Relaxed structures from a DFT study of these cases:
- Ag in place of one Ir atom in the top plane of the Ir(100) surface
- Ag in place of one Ir atom 1.8 Å below the Ir(100) surface
- Ag in place of one Ir atom 3.8 Å below the Ir(100) surface

They can include metastable forms, forms that only their symmetry keeps from distorting, and reference structures, such as a clean host or a free molecule. Many lattices were held, and may come from another functional. Learned potentials proposed many of the starting structures, and made any amorphous part.

A slab (48 Ir atoms), relaxed in rev-vdW-DF2 with the first 16 atoms held:
48
Lattice="7.7231 0 0 0 7.7231 0 0 0 23.2" pbc="T T F"
Ir 1.931 0 5.5
Ir 5.792 0 5.5
Ir 0 1.931 5.5
Ir 3.862 1.931 5.5
Ir 1.931 3.862 5.5
Ir 5.792 3.862 5.5
Ir 0 5.792 5.5
Ir 3.862 5.792 5.5
Ir 0 0 7.431
Ir 3.862 0 7.431
Ir 1.931 1.931 7.431
Ir 5.792 1.931 7.431
Ir 0 3.862 7.431
Ir 3.862 3.862 7.431
Ir 1.931 5.792 7.431
Ir 5.792 5.792 7.431
Ir 1.931 0 9.352
Ir 5.793 0 9.352
Ir 0 1.931 9.352
Ir 3.862 1.931 9.352
Ir 1.931 3.861 9.352
Ir 5.793 3.861 9.352
Ir 0 5.792 9.352
Ir 3.862 5.792 9.352
Ir 0.001 -0.001 11.284
Ir 3.862 -0.001 11.284
Ir 1.932 1.93 11.284
Ir 5.793 1.93 11.284
Ir 0.001 3.861 11.284
Ir 3.862 3.861 11.284
Ir 1.931 5.792 11.284
Ir 5.793 5.792 11.284
Ir 0.002 1.929 13.226
Ir 3.864 1.929 13.227
Ir 1.933 3.86 13.226
Ir 5.794 3.86 13.226
Ir 0.002 5.79 13.226
Ir 3.863 5.791 13.226
Ir 1.933 7.721 13.227
Ir 5.794 7.721 13.226
Ir 1.933 1.929 15.053
Ir 5.795 1.929 15.053
Ir 0.002 3.86 15.053
Ir 3.864 3.86 15.053
Ir 1.933 5.79 15.053
Ir 5.795 5.79 15.053
Ir 0.002 7.721 15.053
Ir 3.864 7.721 15.053

A slab (1 Ag and 47 Ir atoms), relaxed in rev-vdW-DF2 with the first 16 atoms held:
48
Lattice="7.7231 0 0 0 7.7231 0 0 0 23.2" pbc="T T F"
Ir 1.931 0 5.5
Ir 5.792 0 5.5
Ir 0 1.931 5.5
Ir 3.862 1.931 5.5
Ir 1.931 3.862 5.5
Ir 5.792 3.862 5.5
Ir 0 5.792 5.5
Ir 3.862 5.792 5.5
Ir 0 0 7.431
Ir 3.862 0 7.431
Ir 1.931 1.931 7.431
Ir 5.792 1.931 7.431
Ir 0 3.862 7.431
Ir 3.862 3.862 7.431
Ir 1.931 5.792 7.431
Ir 5.792 5.792 7.431
Ir 3.868 1.931 9.361
Ir 7.716 1.931 9.361
Ir 1.93 3.868 9.361
Ir 5.792 3.863 9.351
Ir 3.863 5.792 9.35
Ir 7.72 5.792 9.351
Ir 1.93 7.716 9.361
Ir 5.792 7.721 9.351
Ir 0.001 0.002 11.288
Ir 3.859 0.002 11.289
Ir 1.93 1.931 11.303
Ir 5.792 1.93 11.288
Ir 0.002 3.86 11.289
Ir 3.86 3.86 11.289
Ir 1.931 5.792 11.288
Ir 5.792 5.793 11.288
Ir 1.93 0.014 13.244
Ir 5.792 0.012 13.206
Ir 0.014 1.93 13.244
Ir 3.847 1.931 13.244
Ir 1.931 3.847 13.244
Ir 5.792 3.848 13.207
Ir 0.013 5.792 13.207
Ir 3.849 5.792 13.207
Ir 5.792 1.93 15.044
Ir 1.931 5.792 15.044
Ir 5.792 5.791 15.032
Ir 3.905 3.905 15.052
Ir 7.68 3.904 15.052
Ir 3.905 7.679 15.052
Ir 7.679 7.679 15.052
Ag 1.931 1.93 15.474

A slab (1 Ag and 47 Ir atoms), relaxed in rev-vdW-DF2 with the first 16 atoms held:
48
Lattice="7.7231 0 0 0 7.7231 0 0 0 23.2" pbc="T T F"
Ir 1.931 0 5.5
Ir 5.792 0 5.5
Ir 0 1.931 5.5
Ir 3.862 1.931 5.5
Ir 1.931 3.862 5.5
Ir 5.792 3.862 5.5
Ir 0 5.792 5.5
Ir 3.862 5.792 5.5
Ir 0 0 7.431
Ir 3.862 0 7.431
Ir 1.931 1.931 7.431
Ir 5.792 1.931 7.431
Ir 0 3.862 7.431
Ir 3.862 3.862 7.431
Ir 1.931 5.792 7.431
Ir 5.792 5.792 7.431
Ir 1.931 0 9.352
Ir 5.792 0 9.355
Ir 0 1.931 9.351
Ir 3.861 1.931 9.351
Ir 1.931 3.862 9.366
Ir 5.792 3.861 9.353
Ir 0 5.792 9.351
Ir 3.861 5.792 9.351
Ir 3.868 0 11.294
Ir 7.716 0 11.294
Ir 1.93 1.897 11.266
Ir 5.792 1.924 11.294
Ir 3.895 3.862 11.266
Ir 7.688 3.862 11.266
Ir 1.93 5.826 11.266
Ir 5.792 5.799 11.294
Ir 1.931 0 13.241
Ir 3.882 1.909 13.24
Ir 7.702 1.91 13.24
Ag 1.93 3.862 13.166
Ir 5.792 3.861 13.242
Ir 3.883 5.813 13.241
Ir 7.702 5.813 13.24
Ir 5.792 0 13.278
Ir 0.015 0 15.086
Ir 3.846 0 15.086
Ir 1.93 1.936 15.086
Ir 5.792 1.945 15.086
Ir 0.005 3.861 15.087
Ir 3.856 3.861 15.087
Ir 1.931 5.787 15.087
Ir 5.792 5.777 15.086

A slab (1 Ag and 47 Ir atoms), relaxed in rev-vdW-DF2 with the first 16 atoms held:
48
Lattice="7.7231 0 0 0 7.7231 0 0 0 23.2" pbc="T T F"
Ir 1.931 0 5.5
Ir 5.792 0 5.5
Ir 0 1.931 5.5
Ir 3.862 1.931 5.5
Ir 1.931 3.862 5.5
Ir 5.792 3.862 5.5
Ir 0 5.792 5.5
Ir 3.862 5.792 5.5
Ir 0 0 7.431
Ir 3.862 0 7.431
Ir 1.931 1.931 7.431
Ir 5.792 1.931 7.431
Ir 0 3.862 7.431
Ir 3.862 3.862 7.431
Ir 1.931 5.792 7.431
Ir 5.792 5.792 7.431
Ir 3.862 1.909 9.333
Ir 1.909 3.862 9.333
Ir 5.814 3.862 9.333
Ir 3.862 5.814 9.333
Ir 1.935 0 9.352
Ir 5.788 0 9.352
Ir 0 1.935 9.352
Ir 0 5.788 9.352
Ir 0 0 11.3
Ir 3.862 0 11.294
Ir 1.9 1.9 11.293
Ir 5.823 1.9 11.293
Ir 0 3.862 11.294
Ag 3.862 3.862 11.301
Ir 1.9 5.823 11.293
Ir 5.824 5.823 11.293
Ir 1.934 0.001 13.249
Ir 5.79 0 13.249
Ir 0 1.934 13.249
Ir 0.001 5.79 13.249
Ir 3.862 1.914 13.271
Ir 1.914 3.862 13.271
Ir 5.81 3.862 13.271
Ir 3.862 5.81 13.271
Ir 0.001 0 15.079
Ir 3.862 0 15.072
Ir 1.926 1.926 15.088
Ir 5.798 1.926 15.088
Ir 0.001 3.862 15.072
Ir 3.862 3.862 15.074
Ir 1.926 5.798 15.088
Ir 5.798 5.798 15.088
